Computed properties of SrMgCu (P4/nmm)

SrMgCu was derived from SrMgZn (P4/nmm; itself a constructed crystal) by replacing Zn by Cu.

Our DFT code relaxed the cell in r2SCAN, with our DFT code's soft PAW datasets, plane waves to 500 eV, Gaussian smearing of 0.1 eV. A copy was also relaxed with the hybrid HSE06 (our DFT code).

Computing times, on virtual CPUs of a shared AMD EPYC server
Method | k-points | One run
r2SCAN (our DFT code) | 8×8×5 | 52 s on 1 CPU
r2SCAN+SOC (our DFT code) | 8×8×5 | 96 s on 1 CPU
HISS (our DFT code) | 7×7×4 | 1.8 min on 4 CPUs
HSE06 (our DFT code) | 7×7×4 | 69 s on 4 CPUs
One run is the wall time to compute the 6-atom cell from scratch, at fixed geometry with those k-points, plus any analysis of its bands, orbitals and charges, which differs between methods.

The plasma energy is the unscreened one, from the bands' slopes on the Fermi surface, which was sampled on a fine grid of its own, and not on the k-mesh. It is not the plasmon's energy, which is shifted by transitions between bands. Among metals that have been measured, Drude fits to optical data mostly come within 10% of such values for simple and noble metals. They are up to about 40% lower for transition metals and their compounds, and lower still for strongly correlated ones. The mean over directions is a root mean square, and can be far from the value in any one direction: here the values in the basal plane and along c differ by a factor of up to 1.6. The resistivity is only the part that phonons cause in a perfect, ordered crystal, by the Boltzmann equation with harmonic phonons and no thermal expansion. In tests, half of 74 compounds measured 1.1 to 2 times r2SCAN's value, or 1.2 to 2.1 times PBEsol's, in part from their defects. A quarter measured more, carbides often several times as much, and a few about a third less than was computed. The mean over directions is the inverse of the mean conductivity, and is near a polycrystal's value. HSE06 tends to make a metal's bands too wide and its moments too large, so a GGA is often nearer to measurement.

The crystal is tetragonal (P4/nmm). Its primitive cell in extended XYZ format, in Å:
6
Lattice="4.4761 0 0 0 4.4761 0 0 0 7.8898" pbc="T T T"
Mg 0 0 0
Mg 2.238 2.238 0
Cu 2.238 0 6.283
Cu 0 2.238 1.607
Sr 2.238 0 2.697
Sr 0 2.238 5.192

Property | Method and value
Formation energy (eV/atom) | r2SCAN gives −0.034, HSE06 gives −0.058
Volume per atom (Å³) | r2SCAN gives 26.35, HSE06 gives 27.37
Resistivity from phonons at 300 K (mean over directions), in μΩ cm | r2SCAN gives 16.1
Drude plasma energy (mean over directions), in eV | r2SCAN gives 4.89

It has no band gap in r2SCAN. It has none in HISS or HSE06 either. Local-orbital LDA in the program SIESTA disagrees on the volume per atom, giving 23.84 Å³.

At 0 K, r2SCAN finds no imaginary vibration in a supercell of 108 atoms.